Relaxed crystal structures

CeHf7O16 (P-1), relaxed in HSE06:
{"group": "P-1", "cell": {"a": 8.577, "b": 8.601, "c": 9.556, "alpha": 110.49, "beta": 107.68, "gamma": 105.48}, "sites": [["Ce", "2i", 0.1282, 0.1176, 0.2786], ["Hf", "2i", 0.1266, 0.614, 0.7828], ["Hf", "2i", 0.1666, 0.9077, 0.5341], ["Hf", "2i", 0.1692, 0.4137, 0.0365], ["Hf", "2i", 0.3326, 0.5977, 0.4693], ["Hf", "2i", 0.339, 0.0962, 0.9657], ["Hf", "2i", 0.3748, 0.3843, 0.7177], ["Hf", "2i", 0.3783, 0.8788, 0.2154], ["O", "2i", 0.0865, 0.6317, 0.3998], ["O", "2i", 0.0982, 0.1387, 0.9072], ["O", "2i", 0.1112, 0.6461, 0.0135], ["O", "2i", 0.1116, 0.1468, 0.5214], ["O", "2i", 0.1331, 0.3643, 0.2399], ["O", "2i", 0.1451, 0.8496, 0.7413], ["O", "2i", 0.235, 0.4458, 0.8565], ["O", "2i", 0.2358, 0.9341, 0.3542], ["O", "2i", 0.2649, 0.5537, 0.6433], ["O", "2i", 0.2768, 0.0494, 0.14], ["O", "2i", 0.3671, 0.1531, 0.7624], ["O", "2i", 0.3688, 0.6536, 0.2623], ["O", "2i", 0.3918, 0.847, 0.9851], ["O", "2i", 0.3971, 0.3619, 0.4952], ["O", "2i", 0.4126, 0.8731, 0.6061], ["O", "2i", 0.4128, 0.3737, 0.1066]]}

CeO2 (Fm-3m), relaxed in HSE06:
{"group": "Fm-3m", "cell": {"a": 5.394}, "sites": [["Ce", "4a", 0, 0, 0], ["O", "8c", 0.25, 0.25, 0.25]]}

CeThO4 (R-3m), relaxed in HSE06:
{"group": "R-3m", "cell": {"a": 3.885, "c": 18.993}, "sites": [["Ce", "3a", 0, 0, 0], ["Th", "3b", 0, 0, 0.5], ["O", "6c", 0, 0, 0.1231], ["O", "6c", 0, 0, 0.3731]]}

Ca6CeO8 (Fm-3m), relaxed in HSE06:
{"group": "Fm-3m", "cell": {"a": 9.68}, "sites": [["Ce", "4a", 0, 0, 0], ["Ca", "24d", 0, 0.25, 0.25], ["O", "8c", 0.25, 0.25, 0.25], ["O", "24e", 0.229, 0, 0]]}

CeSn7O16 (Fmmm), relaxed in HSE06:
{"group": "Fmmm", "cell": {"a": 13.639, "b": 13.54, "c": 6.475}, "sites": [["Ce", "4a", 0, 0, 0], ["Sn", "4b", 0, 0, 0.5], ["Sn", "8c", 0, 0.25, 0.25], ["Sn", "8d", 0.25, 0, 0.25], ["Sn", "8e", 0.25, 0.25, 0], ["O", "8g", 0.1601, 0, 0], ["O", "8g", 0.3479, 0, 0], ["O", "16o", 0.0969, 0.2432, 0], ["O", "16m", 0, 0.1006, 0.2671], ["O", "16k", 0.25, 0.1535, 0.25]]}

CeSn7O16 (P-421m), no spin, relaxed in HSE06:
{"group": "P-42_1m", "cell": {"a": 4.784, "c": 26.049}, "sites": [["Ce", "2c", 0, 0.5, 0.0359], ["Sn", "2c", 0, 0.5, 0.8964], ["Sn", "2c", 0, 0.5, 0.1649], ["Sn", "2c", 0, 0.5, 0.7744], ["Sn", "2c", 0, 0.5, 0.2867], ["Sn", "2c", 0, 0.5, 0.6524], ["Sn", "2c", 0, 0.5, 0.4086], ["Sn", "2c", 0, 0.5, 0.5305], ["O", "4e", 0.3142, 0.8142, 0.0396], ["O", "4e", 0.3014, 0.8014, 0.8953], ["O", "4e", 0.3051, 0.8051, 0.1645], ["O", "4e", 0.3059, 0.8059, 0.7742], ["O", "4e", 0.3062, 0.8062, 0.2866], ["O", "4e", 0.3061, 0.8061, 0.6523], ["O", "4e", 0.3061, 0.8061, 0.4085], ["O", "4e", 0.3061, 0.8061, 0.5305]]}

CeSn7O16 (P21/c), relaxed in HSE06:
{"group": "P2_1/c", "cell": {"a": 21.738, "b": 4.798, "c": 5.766, "beta": 98.31}, "sites": [["Ce", "2a", 0, 0, 0], ["Sn", "4e", 0.1336, -0.0063, 0.7357], ["Sn", "4e", 0.2552, 0.002, 0.4867], ["Sn", "4e", 0.3777, -0.0005, 0.2437], ["Sn", "2b", 0.5, 0, 0], ["O", "4e", 0.0458, 0.3315, 0.2028], ["O", "4e", 0.0946, 0.7136, 0.4884], ["O", "4e", 0.17, 0.3008, 0.9664], ["O", "4e", 0.2185, 0.697, 0.2534], ["O", "4e", 0.2927, 0.3056, 0.7192], ["O", "4e", 0.3404, 0.6929, 0.0121], ["O", "4e", 0.4148, 0.3069, 0.4752], ["O", "4e", 0.4628, 0.6933, 0.7685]]}

CeGeO4 (I41/a), relaxed in HSE06:
{"group": "I4_1/a", "origin": 2, "cell": {"a": 5.044, "c": 11.191}, "sites": [["Ge", "4a", 0, 0.25, 0.125], ["Ce", "4b", 0, 0.25, 0.625], ["O", "16f", 0.1606, -0.0067, 0.2046]]}

CeTh7O16 (Fm-3m), relaxed in HSE06:
{"group": "Fm-3m", "cell": {"a": 11.117}, "sites": [["Ce", "4a", 0, 0, 0], ["Th", "4b", 0.5, 0.5, 0.5], ["Th", "24d", 0, 0.25, 0.25], ["O", "32f", 0.1235, 0.1235, 0.1235], ["O", "32f", 0.3748, 0.3748, 0.3748]]}
